Relaxed structures from a DFT study of these cases:
- Mo(CO)6 adsorbed on a full inhibitor layer of ethanethiol (bound by EtSH → C2H5S* + ½ H2; 6.1 per nm²) on bare W(110)
- the reaction Mo(CO)6 → Mo(CO)5* + CO* at a full inhibitor layer of ethanethiol (bound by EtSH → C2H5S* + ½ H2; 6.1 per nm²) on bare W(110)
- the reaction [C2H5S]* + Mo(CO)6 → [C2H5S]Mo(CO)5* + CO at a full inhibitor layer of ethanethiol (bound by EtSH → C2H5S* + ½ H2; 6.1 per nm²) on bare W(110)
- Mo(CO)6 adsorbed on a full inhibitor layer of ethanethiol (bound by EtSH → C2H5S* + ½ H2; 6.1 per nm²), less one molecule per cell, on bare W(110)
- the reaction Mo(CO)6 → Mo(CO)5* + CO* at a full inhibitor layer of ethanethiol (bound by EtSH → C2H5S* + ½ H2; 6.1 per nm²), less one molecule per cell, on bare W(110)
- the reaction [C2H5S]* + Mo(CO)6 → [C2H5S]Mo(CO)5* + CO at a full inhibitor layer of ethanethiol (bound by EtSH → C2H5S* + ½ H2; 6.1 per nm²), less one molecule per cell, on bare W(110)

They can include metastable forms and reference structures, such as a clean host or a free molecule. Learned potentials proposed many of the starting structures, and made any amorphous part.

A slab (C24H45MoO6S9W84), relaxed in r2SCAN+rVV10 with the first 42 atoms held:
169
Lattice="12.9382 0 0 -5.9863 11.47 0 0 0 30" pbc="T T F"
W 3.862 0.273 6
W 11.586 0.819 6
W 6.373 1.365 6
W 1.159 1.912 6
W 8.883 2.458 6
W 3.669 3.004 6
W -1.545 3.55 6
W 6.179 4.096 6
W 0.965 4.643 6
W 8.69 5.189 6
W 3.476 5.735 6
W -1.738 6.281 6
W 5.986 6.827 6
W 0.772 7.374 6
W 8.497 7.92 6
W 3.283 8.466 6
W -1.931 9.012 6
W 5.793 9.558 6
W 0.579 10.104 6
W -4.635 10.651 6
W 3.09 11.197 6
W 0 0 8.235
W 7.724 0.546 8.235
W 2.51 1.092 8.235
W 10.235 1.639 8.235
W 5.021 2.185 8.235
W -0.193 2.731 8.235
W 7.531 3.277 8.235
W 2.317 3.823 8.235
W 10.042 4.37 8.235
W 4.828 4.916 8.235
W -0.386 5.462 8.235
W 7.338 6.008 8.235
W 2.124 6.554 8.235
W -3.09 7.101 8.235
W 4.635 7.647 8.235
W -0.579 8.193 8.235
W 7.145 8.739 8.235
W 1.931 9.285 8.235
W -3.283 9.832 8.235
W 4.441 10.378 8.235
W -0.772 10.924 8.235
W 3.855 0.259 10.475
W 11.586 0.816 10.461
W 6.376 1.366 10.48
W 1.152 1.919 10.461
W 8.886 2.461 10.471
W 3.666 3.006 10.481
W -1.551 3.552 10.462
W 6.178 4.091 10.482
W 0.967 4.638 10.46
W 8.689 5.184 10.48
W 3.478 5.739 10.471
W -1.724 6.281 10.451
W 5.984 6.826 10.485
W 0.769 7.372 10.463
W 8.495 7.918 10.475
W 3.285 8.461 10.459
W -1.927 9.016 10.475
W 5.788 9.569 10.452
W 0.579 10.101 10.475
W -4.633 10.662 10.485
W 3.082 11.195 10.459
W 12.932 0.005 12.64
W 7.735 0.545 12.619
W 5.015 2.168 12.595
W -0.2 2.722 12.644
W 2.313 3.829 12.615
W 10.051 4.38 12.623
W 7.318 5.981 12.638
W 4.639 7.659 12.624
W -3.276 9.815 12.617
W 2.502 1.095 12.745
W 10.22 1.627 12.653
W -0.399 5.468 12.67
W 2.125 6.538 12.65
W -3.092 7.094 12.658
W -0.575 8.184 12.654
W 7.131 8.738 12.694
W 1.931 9.272 12.653
W 4.444 10.367 12.658
W -0.754 10.911 12.727
W 7.534 3.272 12.757
W 4.824 4.912 12.762
S 8.195 7.373 14.434
S 1.357 2.607 14.549
S 3.692 6.442 14.549
S -2.597 11.137 14.531
S 9.441 2.974 14.562
S 5.766 3.394 14.569
S 5.933 10.368 14.618
S 1.12 10.601 14.561
S -0.986 6.797 14.669
H 11.265 0.938 15.726
H 5.543 1.288 15.744
H 4.028 2.192 15.75
H -1.498 3.635 15.715
H 1.127 4.684 15.722
H 1.194 6.988 15.703
H 3.37 8.493 15.745
H -4.38 10.03 15.743
H 3.121 11.306 15.685
H 2.79 4.095 15.845
H 7.83 1.042 15.89
C 5.102 2.269 15.928
C 1.741 3.81 15.945
H 10.187 4.869 15.893
H 5.052 7.962 15.883
C 11.997 0.174 15.995
H 0.052 0.623 15.954
C 10.388 3.799 15.964
C 0.201 7.306 16.022
C 4.013 7.637 15.968
H 0.183 8.397 16.049
C 2.071 11.446 15.95
H 7.72 4.925 16.116
H 6.239 5.861 16.122
C -3.454 10.506 16.072
H -2.273 8.713 16.195
C 8.033 7.049 16.266
C 7.239 5.801 16.554
H 9.063 6.987 16.62
H -3.692 11.407 16.64
H 7.57 7.955 16.669
C -2.535 9.569 16.82
H -1.61 10.073 17.112
H 10.167 2.138 17.339
C 5.433 2.82 17.298
C 1.431 3.181 17.285
C 9.99 3.215 17.304
H -0.246 5.607 17.296
H 2.691 6.582 17.322
C -0.236 6.699 17.341
C 3.705 6.987 17.3
H 1.92 9.777 17.324
H 4.753 10.5 17.344
C 1.707 10.849 17.292
C 5.735 10.979 17.327
H 0.383 2.876 17.35
H 6.512 2.902 17.443
H 4.996 3.811 17.443
H 2.048 2.296 17.462
H 8.934 3.391 17.516
H 4.396 6.169 17.512
H 6.482 10.208 17.538
H 0.646 10.988 17.513
H 7.15 5.648 17.635
H -1.244 7.025 17.61
H -3.02 9.197 17.728
H 11.759 0.242 18.139
H 5.035 2.159 18.075
H 10.573 3.682 18.105
H 1.628 3.892 18.093
H 0.439 6.999 18.149
H 3.795 7.719 18.107
H 2.282 11.33 18.09
O 1.862 0.062 19.174
O 9.252 6.806 19.27
C 8.853 7.658 19.92
C -4.357 10.648 19.86
O 5.2 8.888 19.982
C 6.263 8.966 20.393
Mo 8.156 9.128 21.175
C -2.89 9.311 21.954
O -1.837 9.418 22.382
C -5.467 10.538 22.504
C 7.717 7.668 22.553
O -5.847 11.321 23.242
O 7.473 6.855 23.317

A slab (C24H45MoO6S9W84), relaxed in r2SCAN+rVV10 with the first 42 atoms held:
169
Lattice="12.9382 0 0 -5.9863 11.47 0 0 0 30" pbc="T T F"
W 3.862 0.273 6
W 11.586 0.819 6
W 6.373 1.365 6
W 1.159 1.912 6
W 8.883 2.458 6
W 3.669 3.004 6
W -1.545 3.55 6
W 6.179 4.096 6
W 0.965 4.643 6
W 8.69 5.189 6
W 3.476 5.735 6
W -1.738 6.281 6
W 5.986 6.827 6
W 0.772 7.374 6
W 8.497 7.92 6
W 3.283 8.466 6
W -1.931 9.012 6
W 5.793 9.558 6
W 0.579 10.104 6
W -4.635 10.651 6
W 3.09 11.197 6
W 0 0 8.235
W 7.724 0.546 8.235
W 2.51 1.092 8.235
W 10.235 1.639 8.235
W 5.021 2.185 8.235
W -0.193 2.731 8.235
W 7.531 3.277 8.235
W 2.317 3.823 8.235
W 10.042 4.37 8.235
W 4.828 4.916 8.235
W -0.386 5.462 8.235
W 7.338 6.008 8.235
W 2.124 6.554 8.235
W -3.09 7.101 8.235
W 4.635 7.647 8.235
W -0.579 8.193 8.235
W 7.145 8.739 8.235
W 1.931 9.285 8.235
W -3.283 9.832 8.235
W 4.441 10.378 8.235
W -0.772 10.924 8.235
W 3.865 0.264 10.467
W 11.584 0.816 10.465
W 6.375 1.369 10.465
W 1.16 1.915 10.471
W 8.893 2.456 10.468
W 3.668 3.003 10.485
W -1.552 3.553 10.465
W 6.182 4.087 10.467
W 0.963 4.64 10.464
W 8.692 5.192 10.465
W 3.477 5.738 10.47
W -1.728 6.279 10.468
W 5.985 6.826 10.487
W 0.766 7.377 10.465
W 8.5 7.91 10.466
W 3.28 8.463 10.466
W -1.929 9.016 10.465
W 5.794 9.561 10.471
W 0.59 10.103 10.468
W -4.637 10.649 10.486
W 3.083 11.199 10.466
W 12.929 0.012 12.621
W 5.008 2.177 12.622
W -0.198 2.722 12.638
W 2.313 3.838 12.621
W 7.325 6.002 12.623
W 2.117 6.547 12.639
W 4.626 7.658 12.624
W -3.296 9.824 12.623
W 4.433 10.37 12.638
W 7.725 0.551 12.665
W 2.509 1.095 12.736
W 10.218 1.658 12.684
W 7.52 3.288 12.65
W 10.043 4.374 12.664
W 4.827 4.919 12.739
W -0.402 5.479 12.683
W -3.1 7.112 12.651
W -0.578 8.198 12.662
W 7.142 8.743 12.738
W 1.914 9.305 12.687
W -0.783 10.936 12.652
S 1.409 2.528 14.496
S 5.949 3.407 14.538
S 3.711 6.334 14.505
S 8.271 7.236 14.539
S 6.04 10.149 14.502
S -2.349 11.05 14.544
S 9.803 3.011 14.716
S -0.824 6.834 14.714
S 1.502 10.661 14.724
H 8.008 5.079 15.622
H -2.386 8.898 15.648
H 5.771 1.268 15.665
H -0.919 2.807 15.66
H 1.389 6.713 15.692
H 3.721 10.488 15.691
H 0.646 0.07 15.751
H 5.188 7.761 15.824
H 9.025 0.636 15.893
H 2.856 3.893 15.898
H -1.571 4.435 15.874
H 1.158 4.407 15.948
H 3.482 8.238 15.941
H 0.666 8.315 15.894
H 11.896 0.574 15.968
C 5.643 2.293 16.019
C 11.138 3.371 15.964
C 1.827 3.547 16.016
C 7.954 6.1 16.004
C 0.481 7.242 15.981
C 4.173 7.394 15.988
C -2.657 9.897 15.994
C 2.827 11.04 15.983
C 6.587 11.189 15.97
H -3.733 9.928 16.175
H 4.598 2.45 16.297
H 6.932 6.314 16.323
H -2.95 6.169 16.699
H 7.642 2.474 16.806
H -0.773 10.311 16.951
C 6.613 2.648 17.126
C 8.985 6.37 17.078
H 7.138 9.476 17.171
C -1.839 10.345 17.186
C 6.511 10.368 17.24
H 2.318 1.89 17.315
H 0.602 2.312 17.299
C 1.613 2.723 17.268
H 4.749 5.755 17.27
C 4.035 6.583 17.259
H 10.446 1.932 17.436
C 10.655 3.003 17.351
H 6.524 3.7 17.413
H -0.199 5.786 17.443
H 3.033 6.159 17.354
C -0.002 6.859 17.367
H 8.95 7.408 17.417
H 2.12 9.6 17.446
H 5.488 10.038 17.439
C 2.344 10.668 17.371
H -2.09 11.366 17.485
H 9.737 3.536 17.601
H -0.925 7.385 17.622
H 1.438 11.217 17.635
H 8.809 5.724 17.945
H 6.417 2.036 18.012
H -2.023 9.687 18.041
H -1.533 3.261 18.106
H 0.75 7.118 18.12
H 4.222 7.212 18.134
H 3.107 10.906 18.119
H 6.852 10.957 18.097
H 1.759 3.339 18.158
O 4.154 3.668 19.11
O 6.762 7.526 19.113
C 4.881 4.2 19.813
C 6.56 6.638 19.803
O 8.555 3.307 19.97
C 7.708 3.962 20.367
Mo 6.175 5.108 21.119
C 4.623 6.223 21.87
O 3.757 6.845 22.277
C 7.481 5.977 22.449
C 5.771 3.642 22.5
O 8.206 6.455 23.189
O 5.547 2.831 23.271

A slab (C18H45S9W84), relaxed in r2SCAN+rVV10 with the first 42 atoms held:
156
Lattice="12.9382 0 0 -5.9863 11.47 0 0 0 25" pbc="T T F"
W 3.862 0.273 6
W 11.586 0.819 6
W 6.373 1.365 6
W 1.159 1.912 6
W 8.883 2.458 6
W 3.669 3.004 6
W -1.545 3.55 6
W 6.179 4.096 6
W 0.965 4.643 6
W 8.69 5.189 6
W 3.476 5.735 6
W -1.738 6.281 6
W 5.986 6.827 6
W 0.772 7.374 6
W 8.497 7.92 6
W 3.283 8.466 6
W -1.931 9.012 6
W 5.793 9.558 6
W 0.579 10.104 6
W -4.635 10.651 6
W 3.09 11.197 6
W 0 0 8.235
W 7.724 0.546 8.235
W 2.51 1.092 8.235
W 10.235 1.639 8.235
W 5.021 2.185 8.235
W -0.193 2.731 8.235
W 7.531 3.277 8.235
W 2.317 3.823 8.235
W 10.042 4.37 8.235
W 4.828 4.916 8.235
W -0.386 5.462 8.235
W 7.338 6.008 8.235
W 2.124 6.554 8.235
W -3.09 7.101 8.235
W 4.635 7.647 8.235
W -0.579 8.193 8.235
W 7.145 8.739 8.235
W 1.931 9.285 8.235
W -3.283 9.832 8.235
W 4.441 10.378 8.235
W -0.772 10.924 8.235
W 3.864 0.263 10.466
W 11.585 0.817 10.465
W 6.375 1.369 10.465
W 1.159 1.915 10.471
W 8.894 2.456 10.468
W 3.667 3.003 10.485
W -1.551 3.553 10.466
W 6.182 4.086 10.466
W 0.964 4.64 10.465
W 8.692 5.192 10.465
W 3.477 5.738 10.471
W -1.727 6.279 10.468
W 5.985 6.826 10.486
W 0.766 7.376 10.465
W 8.5 7.909 10.466
W 3.281 8.463 10.466
W -1.929 9.015 10.465
W 5.795 9.561 10.471
W 0.59 10.103 10.467
W -4.636 10.649 10.486
W 3.084 11.199 10.466
W 12.93 0.012 12.621
W 5.006 2.176 12.62
W -0.198 2.724 12.641
W 2.31 3.837 12.62
W 7.324 6 12.62
W 2.118 6.547 12.64
W 4.627 7.66 12.622
W -3.296 9.824 12.621
W 4.436 10.371 12.639
W 7.725 0.55 12.663
W 2.509 1.095 12.739
W 10.22 1.656 12.684
W 7.52 3.288 12.652
W 10.042 4.375 12.663
W 4.827 4.919 12.739
W -0.402 5.48 12.684
W -3.102 7.111 12.652
W -0.578 8.198 12.662
W 7.143 8.743 12.739
W 1.915 9.303 12.684
W -0.783 10.934 12.651
S 1.411 2.517 14.506
S 5.948 3.395 14.541
S 3.722 6.33 14.505
S 8.268 7.226 14.542
S 6.041 10.153 14.506
S -2.35 11.053 14.543
S 9.791 3.012 14.715
S -0.833 6.836 14.715
S 1.49 10.659 14.717
H 5.858 1.239 15.639
H 8.164 5.063 15.625
H -2.434 8.89 15.628
H -0.922 2.913 15.672
H 1.392 6.75 15.675
H 3.715 10.559 15.677
H 0.648 0.064 15.767
H 2.945 3.887 15.807
H 5.262 7.708 15.793
H 11.906 0.612 15.93
H 8.953 0.673 15.91
H 1.263 4.435 15.938
H -1.675 4.494 15.914
H 3.578 8.247 15.941
H 0.631 8.329 15.911
C 5.632 2.246 15.994
C 11.1 3.417 15.98
C 1.918 3.562 15.984
C 7.938 6.069 15.984
C 0.473 7.251 15.98
C 4.238 7.378 15.979
C -2.681 9.893 15.982
C 2.8 11.066 15.981
C 6.576 11.21 15.967
H 4.562 2.316 16.201
H 6.868 6.141 16.183
H -3.755 9.947 16.167
H 7.553 2.581 16.907
H -3.085 6.387 16.917
H -0.785 10.247 16.939
C 6.495 2.655 17.168
H 4.734 5.692 17.238
C 8.793 6.469 17.168
H 7.075 9.528 17.231
C -1.849 10.308 17.177
H 2.398 1.878 17.252
C 1.761 2.765 17.262
C 4.097 6.579 17.257
C 6.446 10.421 17.253
H 10.471 1.914 17.415
H 0.729 2.434 17.396
C 10.636 2.994 17.36
H -0.159 5.752 17.419
H 3.066 6.246 17.4
C 0.01 6.831 17.361
H 2.158 9.574 17.423
H 5.415 10.098 17.414
C 2.334 10.652 17.363
H 6.294 3.684 17.476
H 8.596 7.499 17.476
H -2.069 11.334 17.483
H 9.698 3.485 17.628
H -0.924 7.328 17.632
H 1.403 11.156 17.633
H 6.305 2.002 18.025
H 8.589 5.815 18.021
H -2.051 9.649 18.027
H -1.558 3.262 18.116
H 2.038 3.374 18.128
H 0.759 7.096 18.115
H 4.382 7.186 18.121
H 3.085 10.913 18.116
H 6.75 11.032 18.109

A slab (C18H45S9W84), relaxed in r2SCAN+rVV10 with the first 42 atoms held:
156
Lattice="12.9382 0 0 -5.9863 11.47 0 0 0 25" pbc="T T F"
W 3.862 0.273 6
W 11.586 0.819 6
W 6.373 1.365 6
W 1.159 1.912 6
W 8.883 2.458 6
W 3.669 3.004 6
W -1.545 3.55 6
W 6.179 4.096 6
W 0.965 4.643 6
W 8.69 5.189 6
W 3.476 5.735 6
W -1.738 6.281 6
W 5.986 6.827 6
W 0.772 7.374 6
W 8.497 7.92 6
W 3.283 8.466 6
W -1.931 9.012 6
W 5.793 9.558 6
W 0.579 10.104 6
W -4.635 10.651 6
W 3.09 11.197 6
W 0 0 8.235
W 7.724 0.546 8.235
W 2.51 1.092 8.235
W 10.235 1.639 8.235
W 5.021 2.185 8.235
W -0.193 2.731 8.235
W 7.531 3.277 8.235
W 2.317 3.823 8.235
W 10.042 4.37 8.235
W 4.828 4.916 8.235
W -0.386 5.462 8.235
W 7.338 6.008 8.235
W 2.124 6.554 8.235
W -3.09 7.101 8.235
W 4.635 7.647 8.235
W -0.579 8.193 8.235
W 7.145 8.739 8.235
W 1.931 9.285 8.235
W -3.283 9.832 8.235
W 4.441 10.378 8.235
W -0.772 10.924 8.235
W 3.851 0.266 10.466
W 11.592 0.818 10.467
W 6.372 1.364 10.483
W 1.151 1.922 10.466
W 8.885 2.462 10.472
W 3.671 3.008 10.466
W -1.548 3.548 10.467
W 6.171 4.098 10.476
W 0.971 4.639 10.466
W 8.696 5.19 10.491
W 3.472 5.741 10.473
W -1.727 6.279 10.459
W 5.987 6.83 10.466
W 0.772 7.373 10.465
W 8.487 7.917 10.466
W 3.288 8.462 10.466
W -1.93 9.004 10.491
W 5.782 9.57 10.457
W 0.582 10.105 10.469
W -4.632 10.655 10.466
W 3.088 11.195 10.463
W 7.741 0.546 12.615
W 10.231 1.63 12.647
W 5.016 2.165 12.61
W 10.051 4.367 12.626
W -0.392 5.456 12.636
W 7.321 5.963 12.628
W -0.56 8.193 12.622
W 7.155 8.739 12.631
W 1.933 9.275 12.64
W -3.275 9.83 12.625
W 0.004 0.009 12.659
W 2.521 1.089 12.656
W -0.176 2.727 12.685
W 2.317 3.821 12.656
W 4.834 4.902 12.684
W 2.142 6.551 12.682
W 4.642 7.645 12.657
W 4.466 10.372 12.68
W -0.762 10.918 12.738
W 7.533 3.262 12.755
W -3.078 7.099 12.765
S 8.053 7.392 14.421
S 9.31 2.959 14.525
S -1.321 6.743 14.529
S 1.014 10.616 14.509
S -2.622 11.227 14.547
S 5.665 3.516 14.563
S 1.247 2.938 14.707
S 3.583 6.711 14.686
S 5.894 10.55 14.697
H 3.732 2.522 15.614
H 0.364 4.997 15.645
H 2.806 8.81 15.625
H -4.541 10.236 15.626
H 10.932 1.093 15.666
H 0.515 7.769 15.696
H -0.877 8.862 15.664
H 7.436 1.173 15.778
H -1.832 3.908 15.815
H 9.699 4.985 15.799
H 8.785 0.028 15.853
C 7.702 0.129 15.95
H 5.187 1.564 15.919
C 4.776 2.575 15.928
C -0.561 7.837 15.868
C 11.702 0.398 16.005
H -0.284 0.933 16.024
C 10.024 3.954 15.952
C 1.102 4.275 15.998
H 2.075 4.77 16.022
C 3.479 8.035 15.999
C -3.517 10.39 15.972
H 4.481 8.465 16.066
H -3.036 9.42 16.111
H 5.916 6.29 16.167
H 7.268 5.176 16.274
C 7.843 7.253 16.266
C 6.894 6.138 16.628
H 7.481 8.238 16.57
H 8.85 7.1 16.661
H 2.111 0.78 16.993
H 4.561 4.29 17.22
H 2.03 6.999 17.24
C -0.973 7.359 17.243
C -3.445 11.269 17.203
H -0.216 3.149 17.307
C 4.946 3.269 17.261
C 9.564 3.385 17.277
C 0.744 3.671 17.342
C 3.029 7.436 17.317
H 4.435 10.707 17.318
H 0.091 11.148 17.303
C 1.18 11.062 17.26
C 5.395 11.229 17.342
H 9.88 2.346 17.393
H 8.476 3.416 17.364
H -0.706 6.311 17.396
H -2.05 7.455 17.395
H 1.438 10.009 17.391
H -2.412 11.412 17.53
H 5.994 3.313 17.565
H 3.711 6.648 17.645
H 6.159 10.499 17.622
H 1.501 2.953 17.666
H 6.768 6.086 17.715
H 4.392 2.728 18.036
H -0.473 7.954 18.013
H -4.005 10.819 18.029
H 7.585 0.153 18.101
H 11.338 0.515 18.133
H 9.987 3.963 18.105
H 0.679 4.45 18.108
H 3.004 8.201 18.099

A slab (C24H45MoO6S9W84), relaxed in r2SCAN+rVV10 with the first 42 atoms held:
169
Lattice="12.9382 0 0 -5.9863 11.47 0 0 0 30" pbc="T T F"
W 3.862 0.273 6
W 11.586 0.819 6
W 6.373 1.365 6
W 1.159 1.912 6
W 8.883 2.458 6
W 3.669 3.004 6
W -1.545 3.55 6
W 6.179 4.096 6
W 0.965 4.643 6
W 8.69 5.189 6
W 3.476 5.735 6
W -1.738 6.281 6
W 5.986 6.827 6
W 0.772 7.374 6
W 8.497 7.92 6
W 3.283 8.466 6
W -1.931 9.012 6
W 5.793 9.558 6
W 0.579 10.104 6
W -4.635 10.651 6
W 3.09 11.197 6
W 0 0 8.235
W 7.724 0.546 8.235
W 2.51 1.092 8.235
W 10.235 1.639 8.235
W 5.021 2.185 8.235
W -0.193 2.731 8.235
W 7.531 3.277 8.235
W 2.317 3.823 8.235
W 10.042 4.37 8.235
W 4.828 4.916 8.235
W -0.386 5.462 8.235
W 7.338 6.008 8.235
W 2.124 6.554 8.235
W -3.09 7.101 8.235
W 4.635 7.647 8.235
W -0.579 8.193 8.235
W 7.145 8.739 8.235
W 1.931 9.285 8.235
W -3.283 9.832 8.235
W 4.441 10.378 8.235
W -0.772 10.924 8.235
W 0.963 4.642 10.448
W -1.724 6.285 10.446
W 8.515 7.911 10.448
W 3.864 0.25 10.473
W 11.599 0.822 10.477
W 6.377 1.376 10.486
W 1.152 1.9 10.498
W 8.881 2.447 10.473
W 3.667 3.004 10.48
W -1.542 3.554 10.454
W 6.172 4.087 10.465
W 8.685 5.17 10.465
W 3.474 5.744 10.47
W 5.991 6.836 10.48
W 0.763 7.382 10.461
W 3.282 8.456 10.459
W -1.927 9.015 10.468
W 5.801 9.578 10.471
W 0.587 10.106 10.475
W -4.644 10.637 10.498
W 3.089 11.193 10.47
W 10.189 1.629 12.629
W 5.018 2.197 12.641
W 2.299 3.862 12.61
W 10.062 4.384 12.587
W 7.321 5.996 12.606
W 2.121 6.58 12.638
W -3.083 7.1 12.604
W 4.619 7.66 12.619
W 4.419 10.387 12.603
W 7.712 0.524 12.688
W 2.533 1.084 12.708
W -0.207 2.753 12.666
W 4.856 4.955 12.716
W -0.407 5.44 12.659
W -0.564 8.18 12.674
W 7.164 8.745 12.747
W 1.913 9.298 12.683
W -3.286 9.801 12.679
W -0.8 10.908 12.673
W 12.916 0.014 12.801
W 7.522 3.272 12.762
C 2.873 2.377 14.168
S 9.325 3.043 14.505
S 3.661 6.354 14.497
S 8.246 7.264 14.468
S 5.822 3.507 14.556
S 6.132 9.925 14.566
S -0.814 6.739 14.669
S 1.53 10.598 14.739
S -2.255 10.754 14.682
S 0.161 1.573 14.773
O 2.783 3.232 15.024
H 9.923 5.174 15.537
H 4.884 1.456 15.645
H 3.779 10.385 15.602
H 10.907 1.902 15.734
H -1.733 3.984 15.673
C 10.135 4.144 15.822
H 1.225 6.118 15.793
H 4.916 7.99 15.758
H 3.174 8.246 15.831
H -2.1 8.566 15.753
H 7.452 1.758 15.931
H 7.622 5.408 15.876
C 3.96 7.5 15.938
H 0.917 7.867 15.922
H 11.491 0.305 16.043
H 9.087 0.497 15.969
C 11.781 1.349 16.048
C 5.404 2.327 16.045
C 0.471 6.874 16.007
H 7.934 9.302 15.968
C 2.894 10.897 15.977
C 7.618 6.484 16.064
H 6.579 6.808 16.129
C -2.196 9.585 16.127
C 7.146 10.022 16.161
H -5.348 11.016 16.166
H 4.707 2.97 16.62
H -3.175 9.707 16.587
C 6.721 2.011 16.698
H -0.123 9.691 16.711
H 9.491 6.603 17.144
C -1.099 9.978 17.091
C 9.668 3.805 17.221
H -1.088 11.061 17.245
H 7.097 2.859 17.268
H 4.64 5.943 17.266
C -0.202 6.64 17.346
C 3.915 6.759 17.253
C 8.444 6.882 17.269
H 6.636 1.157 17.368
C -0.64 1.788 17.402
H 9.683 2.731 17.407
H -0.447 2.861 17.425
H 8.657 4.163 17.405
H -0.603 5.627 17.402
H 2.928 6.336 17.432
H 2.285 9.342 17.375
C 6.367 9.71 17.418
C 2.503 10.412 17.361
H -1.02 7.341 17.509
H 8.405 7.954 17.455
H 6.056 8.666 17.461
H 5.475 10.33 17.515
O 1.609 4.243 17.615
H 0.292 1.281 17.653
H 1.623 10.926 17.744
C 2.498 3.607 17.949
H 10.326 4.28 17.955
H 4.151 7.435 18.081
H -1.257 9.511 18.067
H 3.319 10.592 18.069
H 11.571 1.554 18.184
H 8.058 6.379 18.16
H 0.514 6.758 18.164
H 6.997 9.904 18.289
C 2.866 0.777 18.44
O -3.758 11.292 18.417
Mo 3.998 2.445 18.715
C 5.215 4.034 19.136
O 5.915 4.892 19.436
C 5.392 1.222 19.564
O 6.14 0.521 20.076
C 3.171 2.637 20.459
O 2.668 2.763 21.489

A slab (C24H45MoO6S9W84), relaxed in r2SCAN+rVV10 with the first 42 atoms held:
169
Lattice="12.9382 0 0 -5.9863 11.47 0 0 0 30" pbc="T T F"
W 3.862 0.273 6
W 11.586 0.819 6
W 6.373 1.365 6
W 1.159 1.912 6
W 8.883 2.458 6
W 3.669 3.004 6
W -1.545 3.55 6
W 6.179 4.096 6
W 0.965 4.643 6
W 8.69 5.189 6
W 3.476 5.735 6
W -1.738 6.281 6
W 5.986 6.827 6
W 0.772 7.374 6
W 8.497 7.92 6
W 3.283 8.466 6
W -1.931 9.012 6
W 5.793 9.558 6
W 0.579 10.104 6
W -4.635 10.651 6
W 3.09 11.197 6
W 0 0 8.235
W 7.724 0.546 8.235
W 2.51 1.092 8.235
W 10.235 1.639 8.235
W 5.021 2.185 8.235
W -0.193 2.731 8.235
W 7.531 3.277 8.235
W 2.317 3.823 8.235
W 10.042 4.37 8.235
W 4.828 4.916 8.235
W -0.386 5.462 8.235
W 7.338 6.008 8.235
W 2.124 6.554 8.235
W -3.09 7.101 8.235
W 4.635 7.647 8.235
W -0.579 8.193 8.235
W 7.145 8.739 8.235
W 1.931 9.285 8.235
W -3.283 9.832 8.235
W 4.441 10.378 8.235
W -0.772 10.924 8.235
W 0.961 4.645 10.44
W -1.728 6.284 10.448
W 3.866 0.249 10.472
W 11.6 0.823 10.475
W 6.378 1.377 10.489
W 1.151 1.904 10.495
W 8.881 2.45 10.473
W 3.664 2.999 10.467
W -1.546 3.554 10.455
W 6.171 4.085 10.459
W 8.686 5.167 10.468
W 3.476 5.739 10.476
W 5.999 6.84 10.472
W 0.763 7.38 10.461
W 8.515 7.915 10.455
W 3.283 8.455 10.454
W -1.927 9.016 10.475
W 5.803 9.58 10.472
W 0.586 10.104 10.473
W -4.646 10.638 10.503
W 3.089 11.191 10.472
W 10.188 1.62 12.624
W 2.308 3.868 12.621
W 10.053 4.373 12.6
W 7.318 5.994 12.606
W 2.128 6.585 12.644
W -3.082 7.094 12.603
W 4.628 7.682 12.619
W 4.419 10.387 12.6
W 7.706 0.515 12.678
W 2.523 1.086 12.682
W 5.001 2.201 12.662
W -0.208 2.752 12.654
W 4.847 4.97 12.659
W -0.403 5.433 12.654
W -0.565 8.163 12.685
W 1.912 9.287 12.676
W -3.272 9.813 12.702
W -0.809 10.902 12.681
W 12.911 0.005 12.819
W 7.499 3.282 12.774
W 7.162 8.753 12.763
C 2.862 2.382 14.141
S 9.284 2.982 14.5
S 3.728 6.349 14.458
S 8.251 7.263 14.455
S 6.176 9.917 14.637
S 5.897 3.294 14.651
S -0.805 6.671 14.685
S 1.476 10.575 14.715
S -2.172 10.691 14.74
S 0.19 1.58 14.753
O 2.705 3.341 14.892
H 9.754 5.114 15.567
H 6.229 1.101 15.664
H 1.27 5.996 15.706
H 3.672 10.371 15.725
H 10.972 1.945 15.784
H -1.863 3.982 15.777
H -2.387 8.536 15.833
H 9.021 0.546 15.872
C 9.993 4.093 15.856
H 7.552 5.508 15.946
H 1.015 7.75 15.853
H 4.877 7.881 15.934
H -0.74 9.182 15.942
C 0.546 6.77 15.964
H -4.838 9.376 15.96
C -1.797 9.426 16.045
C 2.789 10.959 15.981
C 11.861 1.41 16.087
C 6.006 2.085 16.075
C 7.663 6.582 16.106
C 3.984 7.269 16.061
H 3.125 7.937 16.133
H -5.24 11.075 16.138
H 11.577 0.364 16.156
H 6.668 7.009 16.224
C 7.286 10.066 16.168
H 3.904 1.586 16.309
H 6.847 2.429 16.683
C 4.704 2.09 16.849
H 4.371 3.107 17.067
H 4.914 5.602 17.063
H -3.327 6.589 17.057
C 9.443 3.701 17.211
C 4.076 6.288 17.208
C 8.593 6.932 17.248
H -0.198 2.985 17.288
H 8.383 3.946 17.299
H 3.164 5.692 17.28
C -0.04 6.558 17.345
C -0.48 1.933 17.38
H 9.557 2.63 17.394
H -0.502 5.571 17.428
H 8.633 8.005 17.424
C -2.103 10.009 17.41
C 2.257 10.642 17.366
H 6.229 8.724 17.516
H 1.982 9.588 17.461
C 6.564 9.761 17.462
H -3.109 10.432 17.451
H 0.424 1.38 17.65
H -0.8 7.307 17.576
H 5.69 10.399 17.605
H 1.366 11.234 17.589
H -1.397 10.802 17.664
H 4.866 1.458 17.758
H 9.975 4.234 18.004
H 0.741 6.621 18.108
H 3.006 10.866 18.132
H 11.748 1.839 18.206
H 8.238 6.455 18.166
H 4.221 6.812 18.158
H -2.029 9.24 18.185
H 7.235 9.934 18.309
O 1.85 4.246 19.163
C 2.796 3.609 19.267
C 5.726 4.001 19.427
O 6.456 4.884 19.383
Mo 4.435 2.425 19.598
C 3.136 0.861 19.827
O 2.387 0.016 20.017
C 6.006 1.203 20.07
O 6.868 0.525 20.4
C 4.248 2.81 21.501
O 4.145 3.028 22.626
